Relaxed crystal structures

VFe4Zn3C (P4/mmm), relaxed in PBE:
{"group": "P4/mmm", "cell": {"a": 5.21, "c": 3.922}, "sites": [["Fe", "4k", 0.2632, 0.2632, 0.5], ["V", "1a", 0, 0, 0], ["Zn", "1c", 0.5, 0.5, 0], ["Zn", "2f", 0, 0.5, 0], ["C", "1b", 0, 0, 0.5]]}

Fe10Zn3Al3C2 (Pmm2), relaxed in PBE:
{"group": "Pmm2", "cell": {"a": 3.765, "b": 3.782, "c": 14.367}, "sites": [["Fe", "1a", 0, 0, 0], ["Fe", "1d", 0.5, 0.5, -0.0011], ["Fe", "1b", 0, 0.5, 0.1305], ["Fe", "1d", 0.5, 0.5, 0.2496], ["Fe", "1b", 0, 0.5, 0.3657], ["Fe", "1a", 0, 0, 0.4978], ["Fe", "1d", 0.5, 0.5, 0.498], ["Fe", "1b", 0, 0.5, 0.6298], ["Fe", "1d", 0.5, 0.5, 0.7437], ["Fe", "1b", 0, 0.5, 0.8658], ["Zn", "1a", 0, 0, 0.2493], ["Zn", "1a", 0, 0, 0.7478], ["Zn", "1c", 0.5, 0, 0.8742], ["Al", "1c", 0.5, 0, 0.1214], ["Al", "1c", 0.5, 0, 0.3795], ["Al", "1c", 0.5, 0, 0.6156], ["C", "1b", 0, 0.5, -0.0012], ["C", "1b", 0, 0.5, 0.4977]]}
